Relaxed structures from a DFT study of these cases:
- HfCl4 adsorbed on a full inhibitor layer of 1,3-dimethylimidazol-2-ylidene (bound by IMe → C5H7N2* + ½ H2; 3.8 per nm²) on bare Ru(0001)
- the reaction HfCl4 → HfCl3* + Cl* at a full inhibitor layer of 1,3-dimethylimidazol-2-ylidene (bound by IMe → C5H7N2* + ½ H2; 3.8 per nm²) on bare Ru(0001)
- HfCl4 adsorbed on a full inhibitor layer of 1,3-dimethylimidazol-2-ylidene (bound by IMe → C5H7N2* + ½ H2; 3.8 per nm²), less one molecule per cell, on bare Ru(0001)

They can include metastable forms and reference structures, such as a clean host or a free molecule. Learned potentials proposed many of the starting structures, and made any amorphous part.

A slab (C25Cl4H35HfN10Ru100), relaxed in r2SCAN+rVV10 with the first 50 atoms held:
175
Lattice="13.485 0 0 -6.7425 11.6784 0 0 0 25" pbc="T T F"
Ru 0 1.557 6
Ru 2.697 1.557 6
Ru 5.394 1.557 6
Ru 8.091 1.557 6
Ru 10.788 1.557 6
Ru -1.349 3.893 6
Ru 1.348 3.893 6
Ru 4.045 3.893 6
Ru 6.742 3.893 6
Ru 9.439 3.893 6
Ru -2.697 6.229 6
Ru 0 6.229 6
Ru 2.697 6.229 6
Ru 5.394 6.229 6
Ru 8.091 6.229 6
Ru -4.046 8.564 6
Ru -1.349 8.564 6
Ru 1.348 8.564 6
Ru 4.045 8.564 6
Ru 6.742 8.564 6
Ru -5.394 10.9 6
Ru -2.697 10.9 6
Ru 0 10.9 6
Ru 2.697 10.9 6
Ru 5.394 10.9 6
Ru 1.348 0.779 8.126
Ru 4.045 0.779 8.126
Ru 6.742 0.779 8.126
Ru 9.439 0.779 8.126
Ru 12.136 0.779 8.126
Ru 0 3.114 8.126
Ru 2.697 3.114 8.126
Ru 5.394 3.114 8.126
Ru 8.091 3.114 8.126
Ru 10.788 3.114 8.126
Ru -1.349 5.45 8.126
Ru 1.348 5.45 8.126
Ru 4.045 5.45 8.126
Ru 6.742 5.45 8.126
Ru 9.439 5.45 8.126
Ru -2.697 7.786 8.126
Ru 0 7.786 8.126
Ru 2.697 7.786 8.126
Ru 5.394 7.786 8.126
Ru 8.091 7.786 8.126
Ru -4.046 10.121 8.126
Ru -1.349 10.121 8.126
Ru 1.348 10.121 8.126
Ru 4.045 10.121 8.126
Ru 6.742 10.121 8.126
Ru 8.088 1.547 10.237
Ru 10.796 1.568 10.233
Ru -1.342 3.89 10.24
Ru 1.35 3.899 10.228
Ru 6.736 3.893 10.247
Ru -2.691 6.226 10.248
Ru 2.702 6.219 10.247
Ru 5.393 6.221 10.236
Ru 8.088 6.228 10.246
Ru 4.043 8.547 10.243
Ru -4.042 8.567 10.244
Ru 1.345 8.574 10.247
Ru 6.753 8.564 10.233
Ru -5.387 10.902 10.244
Ru -2.692 10.897 10.241
Ru 5.389 10.898 10.249
Ru 0 1.567 10.253
Ru 2.693 1.552 10.262
Ru 5.398 1.55 10.258
Ru 4.048 3.899 10.251
Ru 9.449 3.886 10.259
Ru 0.005 6.213 10.251
Ru -1.352 8.568 10.252
Ru 0.009 10.9 10.271
Ru 2.686 10.904 10.252
Ru 12.174 0.743 12.313
Ru 1.376 0.805 12.273
Ru 4.039 0.801 12.287
Ru 9.452 0.819 12.323
Ru 2.711 3.111 12.28
Ru 5.379 3.122 12.278
Ru 8.087 3.136 12.27
Ru 10.804 3.133 12.29
Ru 1.342 5.449 12.281
Ru 6.764 5.426 12.278
Ru 9.439 5.41 12.278
Ru -1.343 5.478 12.29
Ru 8.138 7.745 12.314
Ru -2.662 7.765 12.281
Ru -0.001 7.757 12.275
Ru 2.687 7.757 12.266
Ru 5.398 7.804 12.32
Ru -1.33 10.103 12.35
Ru 4.056 10.107 12.274
Ru 6.752 10.099 12.261
Ru 6.698 0.811 12.415
Ru -4.078 10.13 12.426
Ru 1.427 10.1 12.416
Ru 0.003 3.111 12.477
Ru 4.069 5.452 12.453
C 12.639 0.429 14.364
C 6.277 0.736 14.441
C 9.457 0.91 14.431
C 8.574 7.475 14.378
C 5.246 8.008 14.427
C -4.445 9.925 14.445
C 2.036 10.173 14.416
C -0.216 2.873 14.465
C 4.255 5.703 14.482
C -1.178 10.011 14.465
H 6.806 11.502 14.507
H 2.549 3.578 14.611
H -3.973 6.923 14.558
H 2.35 7.328 14.619
H 5.965 3.585 14.694
H 1.128 5.231 14.715
H 4.518 8.79 14.694
H 3.607 0.667 14.808
H 10.399 1.302 14.811
H 8.676 1.567 14.802
H 7.679 3.21 14.8
H -0.411 9.302 14.769
H 1.903 1.109 14.882
H 7.781 6.903 14.872
H 0.652 7.71 14.922
H 6.198 8.313 14.865
H -2.123 9.665 14.889
H 5.099 11.57 14.885
N -0.627 1.687 15.087
H -0.542 5.706 15.054
N 4.822 6.784 15.106
N -4.793 8.756 15.064
N -0.862 11.286 15.103
N 2.509 11.288 15.053
H 4.013 2.823 15.267
C 6.717 3.068 15.302
C 1.666 7.844 15.306
C 2.689 0.539 15.389
C 3.266 3.598 15.444
Cl 10.257 4.123 15.357
C 0.301 5.111 15.428
N 2.005 9.236 15.43
N 6.393 1.669 15.454
N -0.05 3.723 15.529
N 3.872 4.901 15.537
N -4.386 10.821 15.49
H 6.767 3.531 16.289
H 1.755 7.386 16.291
H 2.841 0.929 16.396
C -0.738 1.827 16.418
H 2.733 3.392 16.374
H 0.602 5.466 16.413
C -4.938 8.914 16.423
C 2.748 11.06 16.387
C 4.811 6.648 16.475
C -0.961 11.495 16.458
C 2.436 9.766 16.626
C 6.099 1.114 16.682
C -0.439 3.136 16.742
C -4.689 10.217 16.693
C 4.22 5.462 16.751
H 9.839 0.162 17.044
H 12.473 1.003 17.056
H 5.217 7.407 17.121
H 8.295 8.086 17.065
H -1.252 10.706 17.13
H 2.485 9.174 17.524
H 6.158 1.687 17.592
Hf 10.694 4.124 17.633
H -4.697 10.765 17.62
H -0.046 3.498 17.684
H 4.03 4.962 17.685
Cl 8.576 4.895 18.293
Cl -1.493 5.928 18.349
Cl 10.732 2.204 18.994

A slab (C25Cl4H35HfN10Ru100), relaxed in r2SCAN+rVV10 with the first 50 atoms held:
175
Lattice="13.485 0 0 -6.7425 11.6784 0 0 0 25" pbc="T T F"
Ru 0 1.557 6
Ru 2.697 1.557 6
Ru 5.394 1.557 6
Ru 8.091 1.557 6
Ru 10.788 1.557 6
Ru -1.349 3.893 6
Ru 1.348 3.893 6
Ru 4.045 3.893 6
Ru 6.742 3.893 6
Ru 9.439 3.893 6
Ru -2.697 6.229 6
Ru 0 6.229 6
Ru 2.697 6.229 6
Ru 5.394 6.229 6
Ru 8.091 6.229 6
Ru -4.046 8.564 6
Ru -1.349 8.564 6
Ru 1.348 8.564 6
Ru 4.045 8.564 6
Ru 6.742 8.564 6
Ru -5.394 10.9 6
Ru -2.697 10.9 6
Ru 0 10.9 6
Ru 2.697 10.9 6
Ru 5.394 10.9 6
Ru 1.348 0.779 8.126
Ru 4.045 0.779 8.126
Ru 6.742 0.779 8.126
Ru 9.439 0.779 8.126
Ru 12.136 0.779 8.126
Ru 0 3.114 8.126
Ru 2.697 3.114 8.126
Ru 5.394 3.114 8.126
Ru 8.091 3.114 8.126
Ru 10.788 3.114 8.126
Ru -1.349 5.45 8.126
Ru 1.348 5.45 8.126
Ru 4.045 5.45 8.126
Ru 6.742 5.45 8.126
Ru 9.439 5.45 8.126
Ru -2.697 7.786 8.126
Ru 0 7.786 8.126
Ru 2.697 7.786 8.126
Ru 5.394 7.786 8.126
Ru 8.091 7.786 8.126
Ru -4.046 10.121 8.126
Ru -1.349 10.121 8.126
Ru 1.348 10.121 8.126
Ru 4.045 10.121 8.126
Ru 6.742 10.121 8.126
Ru 8.087 1.544 10.235
Ru 10.798 1.565 10.23
Ru -1.34 3.893 10.241
Ru 1.353 3.897 10.227
Ru 6.738 3.893 10.244
Ru -2.689 6.222 10.249
Ru 2.703 6.221 10.249
Ru 5.393 6.222 10.237
Ru 8.086 6.233 10.249
Ru 4.044 8.547 10.244
Ru -4.047 8.566 10.247
Ru 6.753 8.564 10.229
Ru -5.391 10.904 10.236
Ru -2.688 10.898 10.236
Ru 5.39 10.897 10.248
Ru 0 1.567 10.252
Ru 2.697 1.553 10.26
Ru 5.401 1.551 10.257
Ru 4.05 3.899 10.251
Ru 9.448 3.881 10.251
Ru 0.005 6.214 10.25
Ru -1.351 8.566 10.262
Ru 1.346 8.573 10.257
Ru 0.011 10.899 10.27
Ru 2.687 10.901 10.252
Ru 12.177 0.743 12.314
Ru 1.379 0.806 12.268
Ru 4.044 0.804 12.286
Ru 9.455 0.814 12.318
Ru 2.715 3.111 12.279
Ru 5.387 3.125 12.278
Ru 8.086 3.132 12.267
Ru 10.804 3.128 12.284
Ru 1.343 5.45 12.283
Ru 6.768 5.43 12.279
Ru 9.428 5.381 12.268
Ru -1.329 5.46 12.288
Ru 8.157 7.747 12.331
Ru -2.701 7.756 12.317
Ru 0.006 7.752 12.277
Ru 2.695 7.754 12.272
Ru 5.417 7.8 12.325
Ru -1.325 10.102 12.342
Ru 4.063 10.105 12.277
Ru 6.759 10.098 12.259
Ru 6.698 0.804 12.416
Ru 4.072 5.455 12.449
Ru 1.428 10.104 12.424
Ru -4.071 10.177 12.413
Ru 0.004 3.114 12.474
H -3.157 7.362 14.203
C -4.293 7.56 14.202
C 12.633 0.444 14.369
C 6.271 0.708 14.442
C 9.47 0.901 14.424
H 1.36 7.576 14.407
C 5.384 7.961 14.441
C -4.335 9.995 14.428
C 2.063 10.156 14.435
C -0.21 2.886 14.464
C 4.246 5.72 14.479
C -1.15 9.972 14.453
H 6.797 11.512 14.517
H 2.507 3.597 14.62
H 5.96 3.559 14.702
H 1.141 5.228 14.684
H -0.356 9.279 14.725
H 1.861 1.086 14.811
H 10.397 1.325 14.805
H 8.664 1.529 14.793
H 7.67 3.177 14.823
H 8.829 6.709 14.787
H 6.391 8.121 14.837
H 4.776 8.823 14.756
H -2.071 9.596 14.9
H 5.09 11.59 14.888
N -4.473 8.759 14.995
N 2.564 11.274 15.048
H 3.577 0.785 15.053
N -0.63 1.704 15.088
H -0.5 5.74 15.089
N 4.84 6.781 15.109
N -0.862 11.251 15.097
H 4.005 2.854 15.198
C 6.703 3.036 15.316
Cl 10.269 4.134 15.335
C 3.254 3.611 15.425
C 0.339 5.119 15.427
C 1.56 7.877 15.446
C 2.584 0.582 15.461
N 6.375 1.638 15.46
N -0.038 3.738 15.527
N 3.849 4.918 15.53
N 2.048 9.233 15.465
N -4.387 10.84 15.508
H 2.312 7.211 15.869
H 0.634 7.802 16.023
H 6.744 3.495 16.306
C -0.739 1.849 16.42
H 2.763 3.374 16.372
H 0.688 5.456 16.404
C -4.605 8.824 16.363
C 2.833 11.061 16.378
H 2.513 0.979 16.474
C 4.836 6.632 16.477
C -0.973 11.455 16.452
C 2.512 9.774 16.642
C 6.077 1.075 16.684
C -0.429 3.156 16.741
C 4.217 5.458 16.746
C -4.558 10.139 16.687
H 9.949 0.167 17.015
H 8.765 7.942 16.972
H 12.47 1.028 17.06
H 5.27 7.372 17.127
H -1.266 10.663 17.12
H 2.571 9.194 17.546
H 6.123 1.645 17.596
Hf 10.708 4.161 17.612
H -4.635 10.637 17.638
H -0.034 3.518 17.682
H 4.016 4.958 17.678
Cl 8.592 4.957 18.254
Cl -1.48 5.982 18.289
Cl 10.735 2.261 19.001

A slab (C25H35N10Ru100), relaxed in r2SCAN+rVV10 with the first 50 atoms held:
170
Lattice="13.485 0 0 -6.7425 11.6784 0 0 0 25" pbc="T T F"
Ru 0 1.557 6
Ru 2.697 1.557 6
Ru 5.394 1.557 6
Ru 8.091 1.557 6
Ru 10.788 1.557 6
Ru -1.349 3.893 6
Ru 1.348 3.893 6
Ru 4.045 3.893 6
Ru 6.742 3.893 6
Ru 9.439 3.893 6
Ru -2.697 6.229 6
Ru 0 6.229 6
Ru 2.697 6.229 6
Ru 5.394 6.229 6
Ru 8.091 6.229 6
Ru -4.046 8.564 6
Ru -1.349 8.564 6
Ru 1.348 8.564 6
Ru 4.045 8.564 6
Ru 6.742 8.564 6
Ru -5.394 10.9 6
Ru -2.697 10.9 6
Ru 0 10.9 6
Ru 2.697 10.9 6
Ru 5.394 10.9 6
Ru 1.348 0.779 8.126
Ru 4.045 0.779 8.126
Ru 6.742 0.779 8.126
Ru 9.439 0.779 8.126
Ru 12.136 0.779 8.126
Ru 0 3.114 8.126
Ru 2.697 3.114 8.126
Ru 5.394 3.114 8.126
Ru 8.091 3.114 8.126
Ru 10.788 3.114 8.126
Ru -1.349 5.45 8.126
Ru 1.348 5.45 8.126
Ru 4.045 5.45 8.126
Ru 6.742 5.45 8.126
Ru 9.439 5.45 8.126
Ru -2.697 7.786 8.126
Ru 0 7.786 8.126
Ru 2.697 7.786 8.126
Ru 5.394 7.786 8.126
Ru 8.091 7.786 8.126
Ru -4.046 10.121 8.126
Ru -1.349 10.121 8.126
Ru 1.348 10.121 8.126
Ru 4.045 10.121 8.126
Ru 6.742 10.121 8.126
Ru 8.088 1.548 10.238
Ru 10.794 1.567 10.225
Ru -1.343 3.89 10.244
Ru 1.349 3.9 10.228
Ru 4.049 3.897 10.249
Ru 6.736 3.893 10.249
Ru 0.006 6.216 10.25
Ru 2.7 6.22 10.245
Ru 5.393 6.22 10.236
Ru 8.088 6.227 10.244
Ru 4.043 8.545 10.241
Ru -4.04 8.565 10.242
Ru 6.755 8.563 10.235
Ru -5.385 10.903 10.242
Ru -2.692 10.898 10.238
Ru 5.389 10.898 10.247
Ru -0.001 1.567 10.252
Ru 2.694 1.553 10.261
Ru 5.398 1.552 10.258
Ru 9.451 3.887 10.263
Ru -2.693 6.227 10.252
Ru -1.353 8.568 10.25
Ru 1.346 8.575 10.253
Ru 0.01 10.901 10.272
Ru 2.685 10.904 10.253
Ru 12.177 0.734 12.302
Ru 1.377 0.808 12.269
Ru 4.041 0.802 12.284
Ru 9.462 0.816 12.321
Ru 2.709 3.113 12.278
Ru 5.377 3.123 12.281
Ru 8.096 3.139 12.276
Ru 10.796 3.138 12.291
Ru 1.339 5.45 12.282
Ru 6.764 5.424 12.281
Ru 9.444 5.402 12.289
Ru -1.355 5.472 12.294
Ru 8.134 7.744 12.314
Ru -2.664 7.764 12.282
Ru -0.005 7.753 12.277
Ru 2.685 7.75 12.268
Ru 5.392 7.806 12.316
Ru -1.334 10.106 12.344
Ru 4.053 10.104 12.27
Ru 6.755 10.102 12.258
Ru 6.702 0.812 12.419
Ru 4.064 5.457 12.447
Ru -4.072 10.126 12.421
Ru 1.422 10.104 12.422
Ru -0.009 3.106 12.455
C 12.693 0.355 14.333
C 6.303 0.724 14.447
C 9.507 0.887 14.428
C 8.506 7.496 14.393
H 1.291 7.58 14.405
C 5.186 8.061 14.413
C -4.441 9.935 14.439
C 2.027 10.158 14.438
C -0.258 2.8 14.464
C 4.19 5.756 14.47
C -1.174 10.003 14.455
H 6.841 11.395 14.474
H 2.473 3.633 14.62
H 9.419 6.914 14.6
H 6.021 3.576 14.705
H 4.465 8.856 14.66
H -0.41 9.28 14.734
H 3.636 0.66 14.765
H 10.442 1.298 14.81
H 8.708 1.523 14.798
H 0.958 5.264 14.785
H 5.135 11.506 14.836
H 1.941 1.139 14.875
H 7.731 3.192 14.855
H 7.677 6.961 14.87
H 6.134 8.358 14.866
H -2.117 9.661 14.885
H -0.755 5.599 15.042
N 2.577 11.257 15.047
N -0.561 1.6 15.06
N 4.734 6.849 15.096
N -4.839 8.784 15.065
N -0.842 11.27 15.102
H 3.974 2.88 15.184
C 6.754 3.05 15.329
C 2.727 0.554 15.364
C 3.225 3.638 15.421
C 1.466 7.888 15.446
N 6.417 1.652 15.466
N -0.135 3.654 15.539
N 3.82 4.946 15.525
C 0.111 5.068 15.456
N 1.988 9.233 15.468
N -4.376 10.843 15.475
H 2.189 7.207 15.897
H 0.521 7.838 15.993
H 6.772 3.504 16.322
H 2.906 0.943 16.367
C -0.61 1.706 16.43
H 2.734 3.398 16.366
C -5.023 8.971 16.415
C 2.858 11.028 16.371
H 0.339 5.439 16.456
C 4.727 6.709 16.465
C -0.955 11.475 16.456
C 2.492 9.754 16.638
C 6.106 1.092 16.689
C -0.35 3 16.735
C 4.158 5.51 16.739
C -4.74 10.27 16.675
H 10.028 0.116 16.995
H 12.66 0.856 17.054
H 5.11 7.481 17.11
H 8.155 8.166 17.059
H -1.266 10.688 17.121
H 2.548 9.167 17.539
H 6.142 1.665 17.599
H -4.77 10.839 17.588
H -0.312 3.509 17.682
H 3.973 5.005 17.672

A slab (C25Cl4H35HfN10Ru100), relaxed in r2SCAN+rVV10 with the first 50 atoms held:
175
Lattice="13.485 0 0 -6.7425 11.6784 0 0 0 25" pbc="T T F"
Ru 0 1.557 6
Ru 2.697 1.557 6
Ru 5.394 1.557 6
Ru 8.091 1.557 6
Ru 10.788 1.557 6
Ru -1.349 3.893 6
Ru 1.348 3.893 6
Ru 4.045 3.893 6
Ru 6.742 3.893 6
Ru 9.439 3.893 6
Ru -2.697 6.229 6
Ru 0 6.229 6
Ru 2.697 6.229 6
Ru 5.394 6.229 6
Ru 8.091 6.229 6
Ru -4.046 8.564 6
Ru -1.349 8.564 6
Ru 1.348 8.564 6
Ru 4.045 8.564 6
Ru 6.742 8.564 6
Ru -5.394 10.9 6
Ru -2.697 10.9 6
Ru 0 10.9 6
Ru 2.697 10.9 6
Ru 5.394 10.9 6
Ru 1.348 0.779 8.126
Ru 4.045 0.779 8.126
Ru 6.742 0.779 8.126
Ru 9.439 0.779 8.126
Ru 12.136 0.779 8.126
Ru 0 3.114 8.126
Ru 2.697 3.114 8.126
Ru 5.394 3.114 8.126
Ru 8.091 3.114 8.126
Ru 10.788 3.114 8.126
Ru -1.349 5.45 8.126
Ru 1.348 5.45 8.126
Ru 4.045 5.45 8.126
Ru 6.742 5.45 8.126
Ru 9.439 5.45 8.126
Ru -2.697 7.786 8.126
Ru 0 7.786 8.126
Ru 2.697 7.786 8.126
Ru 5.394 7.786 8.126
Ru 8.091 7.786 8.126
Ru -4.046 10.121 8.126
Ru -1.349 10.121 8.126
Ru 1.348 10.121 8.126
Ru 4.045 10.121 8.126
Ru 6.742 10.121 8.126
Ru 8.082 1.539 10.247
Ru -0.005 1.569 10.248
Ru 2.695 1.563 10.247
Ru 10.789 1.57 10.243
Ru 1.35 3.895 10.226
Ru 4.057 3.899 10.248
Ru 9.443 3.872 10.198
Ru -2.691 6.23 10.218
Ru 2.699 6.213 10.244
Ru 5.398 6.22 10.25
Ru 4.05 8.538 10.232
Ru -1.354 8.573 10.241
Ru -5.377 10.901 10.242
Ru -2.696 10.901 10.238
Ru 5.389 10.902 10.241
Ru 5.406 1.557 10.269
Ru -1.34 3.887 10.266
Ru 6.736 3.892 10.261
Ru 0.004 6.213 10.255
Ru 8.093 6.24 10.254
Ru -4.032 8.568 10.287
Ru 1.343 8.572 10.255
Ru 6.766 8.56 10.265
Ru 0.01 10.911 10.267
Ru 2.682 10.906 10.26
Ru 9.437 5.391 12.21
Ru 12.171 0.726 12.282
Ru 1.391 0.815 12.251
Ru 4.046 0.812 12.276
Ru 9.463 0.783 12.312
Ru 2.713 3.129 12.27
Ru 5.382 3.119 12.291
Ru 8.092 3.113 12.265
Ru 10.783 3.144 12.341
Ru -1.332 5.441 12.283
Ru 1.338 5.439 12.282
Ru 6.743 5.434 12.346
Ru -2.659 7.732 12.34
Ru 2.663 7.747 12.254
Ru 0.013 7.769 12.258
Ru 5.356 7.829 12.297
Ru -1.337 10.115 12.301
Ru 4.04 10.079 12.259
Ru 6.742 10.155 12.262
Ru 0.03 3.07 12.449
Ru 4.021 5.49 12.426
Ru 8.129 7.786 12.379
Ru 1.403 10.094 12.411
Ru -4.053 10.184 12.419
Ru 6.713 0.8 12.474
H 7.36 8.427 13.969
C 12.797 0.142 14.234
C 4.87 8.338 14.306
H 6.852 11.041 14.325
C 9.607 0.737 14.408
C 3.955 6.001 14.427
H 4.163 9.184 14.42
C -1.174 9.923 14.372
H 4.024 0.909 14.501
C 0.014 2.559 14.45
H 1.089 7.504 14.477
C 1.935 10.08 14.452
C -4.248 10.244 14.487
C 6.469 0.559 14.557
H -0.459 9.134 14.584
H 7.315 3.002 14.665
H 2.718 3.571 14.659
H 1.028 5.068 14.72
Hf 9.168 5.938 14.683
C 8.171 8.023 14.675
H 10.577 1.059 14.777
H 8.892 1.461 14.776
Cl 10.553 3.72 14.786
Cl 6.756 5.422 14.79
Cl -2.175 7.15 14.782
H -2.117 9.606 14.799
H 5.203 11.399 14.777
H 2.397 1.466 14.948
H 5.749 8.645 14.877
N -0.24 1.315 14.986
N 4.313 7.191 15.014
N 2.565 11.141 15.04
N -0.756 11.089 15.105
H 4.384 3.251 15.162
N -4.688 9.185 15.224
C 3.234 0.843 15.263
C 3.466 3.78 15.433
N 3.703 5.192 15.508
H -0.546 5.261 15.517
H 7.498 7.642 15.452
C 1.212 7.865 15.507
N 1.819 9.178 15.494
N -3.924 11.166 15.461
N 0.248 3.329 15.562
C 0.42 4.76 15.579
N 6.723 1.326 15.671
C 7.199 2.677 15.699
H 1.872 7.178 16.036
H 0.239 7.888 16.002
H 3.655 1.207 16.199
H 8.153 2.765 16.221
H 6.468 3.319 16.189
C -0.173 1.331 16.361
H 3.095 3.433 16.398
C 4.339 7.094 16.386
C 2.829 10.917 16.37
H 0.925 5.041 16.505
C -0.787 11.126 16.477
C -4.607 9.409 16.579
C 0.125 2.599 16.725
C 3.957 5.836 16.701
C 2.361 9.682 16.656
C -4.13 10.665 16.726
C 6.417 0.664 16.839
H 13.148 0.441 16.944
H 4.623 7.929 17.001
H 3.304 11.667 16.979
H -1.14 10.287 17.053
Cl 9.168 5.715 17.16
H -4.868 8.643 17.291
H 2.346 9.119 17.573
H -3.911 11.244 17.606
H 0.23 3.054 17.695
H 3.858 5.339 17.651
H 6.576 1.118 17.802

A slab (C25Cl4H35HfN10Ru100), relaxed in r2SCAN+rVV10 with the first 50 atoms held:
175
Lattice="13.485 0 0 -6.7425 11.6784 0 0 0 25" pbc="T T F"
Ru 0 1.557 6
Ru 2.697 1.557 6
Ru 5.394 1.557 6
Ru 8.091 1.557 6
Ru 10.788 1.557 6
Ru -1.349 3.893 6
Ru 1.348 3.893 6
Ru 4.045 3.893 6
Ru 6.742 3.893 6
Ru 9.439 3.893 6
Ru -2.697 6.229 6
Ru 0 6.229 6
Ru 2.697 6.229 6
Ru 5.394 6.229 6
Ru 8.091 6.229 6
Ru -4.046 8.564 6
Ru -1.349 8.564 6
Ru 1.348 8.564 6
Ru 4.045 8.564 6
Ru 6.742 8.564 6
Ru -5.394 10.9 6
Ru -2.697 10.9 6
Ru 0 10.9 6
Ru 2.697 10.9 6
Ru 5.394 10.9 6
Ru 1.348 0.779 8.126
Ru 4.045 0.779 8.126
Ru 6.742 0.779 8.126
Ru 9.439 0.779 8.126
Ru 12.136 0.779 8.126
Ru 0 3.114 8.126
Ru 2.697 3.114 8.126
Ru 5.394 3.114 8.126
Ru 8.091 3.114 8.126
Ru 10.788 3.114 8.126
Ru -1.349 5.45 8.126
Ru 1.348 5.45 8.126
Ru 4.045 5.45 8.126
Ru 6.742 5.45 8.126
Ru 9.439 5.45 8.126
Ru -2.697 7.786 8.126
Ru 0 7.786 8.126
Ru 2.697 7.786 8.126
Ru 5.394 7.786 8.126
Ru 8.091 7.786 8.126
Ru -4.046 10.121 8.126
Ru -1.349 10.121 8.126
Ru 1.348 10.121 8.126
Ru 4.045 10.121 8.126
Ru 6.742 10.121 8.126
Ru 2.698 1.557 10.245
Ru 10.786 1.571 10.249
Ru 1.352 3.901 10.231
Ru 4.053 3.894 10.248
Ru 6.733 3.884 10.24
Ru 0.001 6.206 10.242
Ru 2.705 6.214 10.242
Ru 5.382 6.229 10.246
Ru 8.082 6.244 10.216
Ru 4.042 8.546 10.239
Ru -4.033 8.563 10.242
Ru -1.354 8.56 10.239
Ru 1.35 8.568 10.248
Ru 6.758 8.568 10.246
Ru -5.382 10.906 10.242
Ru -2.695 10.903 10.224
Ru 5.389 10.904 10.247
Ru 8.081 1.541 10.272
Ru -0.003 1.568 10.252
Ru 5.407 1.551 10.262
Ru -1.346 3.893 10.262
Ru 9.466 3.874 10.252
Ru -2.687 6.227 10.27
Ru 0.011 10.911 10.266
Ru 2.683 10.907 10.251
Ru 12.168 0.724 12.292
Ru 1.396 0.805 12.257
Ru 4.052 0.791 12.27
Ru 9.452 0.767 12.324
Ru 2.726 3.118 12.267
Ru 5.386 3.091 12.286
Ru 8.081 3.106 12.278
Ru 1.336 5.42 12.281
Ru 6.741 5.452 12.258
Ru 9.431 5.452 12.297
Ru -0.016 7.744 12.273
Ru 2.692 7.737 12.257
Ru -2.669 7.754 12.314
Ru 5.382 7.829 12.304
Ru 8.133 7.801 12.322
Ru -1.34 10.082 12.291
Ru 4.039 10.1 12.262
Ru 6.746 10.136 12.266
Ru 0.053 3.07 12.435
Ru 10.841 3.12 12.377
Ru -1.318 5.472 12.355
Ru 4.086 5.452 12.444
Ru -4.048 10.146 12.396
Ru 1.412 10.068 12.381
Ru 6.69 0.769 12.507
C 12.781 0.136 14.242
Cl 8.091 4.779 14.209
C -1.142 9.73 14.333
H 6.756 10.962 14.331
C 9.515 0.68 14.422
C 0.239 2.479 14.407
C 8.305 7.792 14.424
C 5.145 8.118 14.39
C 2.024 9.973 14.385
C -4.373 10.115 14.432
C 4.468 5.709 14.452
H 2.464 7.144 14.538
C 6.394 0.419 14.589
H 3.953 0.631 14.571
H 1.569 4.855 14.623
H 4.299 8.774 14.634
H -0.421 8.941 14.554
H 3 3.422 14.725
H -2.088 9.377 14.743
H 10.489 0.987 14.78
H 8.794 1.39 14.817
Hf -2.928 5.595 14.791
H 9.191 7.213 14.761
H 0.735 7.418 14.84
H 6.021 8.585 14.843
H 5.172 11.48 14.822
H 6.672 3.022 14.862
H 7.481 7.284 14.925
N -0.115 1.267 14.964
H 4.627 2.824 14.961
Cl 10.945 3.266 15.029
N 2.523 11.066 15.028
H 2.418 1.35 15.088
N 4.923 6.846 15.068
N -4.954 9.057 15.069
N -0.751 10.895 15.1
C 1.738 7.608 15.22
C 3.182 0.622 15.349
C 3.864 3.475 15.391
N 2.004 9.015 15.379
N 0.62 3.218 15.502
C 0.96 4.617 15.505
N 4.318 4.832 15.499
H 0.065 5.235 15.481
N -4.118 10.984 15.461
N 6.559 1.176 15.733
C 6.93 2.563 15.811
H 7.997 2.698 15.999
Cl -1.512 7.042 16.083
H 1.837 7.134 16.197
H 3.65 0.877 16.299
C 0.002 1.286 16.334
C 2.804 10.81 16.348
H 3.584 3.122 16.384
H 1.532 4.834 16.41
C 5.048 6.678 16.427
C -5.027 9.239 16.434
C -0.801 10.889 16.472
H 6.377 3.049 16.615
C 2.484 9.514 16.568
C 0.46 2.511 16.675
C 4.671 5.408 16.703
C -4.507 10.461 16.679
H -0.241 0.423 16.93
C 6.301 0.449 16.875
Cl 9.304 5.507 16.983
H -1.096 10.007 17.015
H 3.191 11.575 17
H 5.403 7.468 17.065
H 8.115 8.455 17.087
H 2.559 8.902 17.45
H 0.656 2.956 17.635
H 4.645 4.86 17.629
H -4.368 11.007 17.596
H 6.407 0.882 17.855
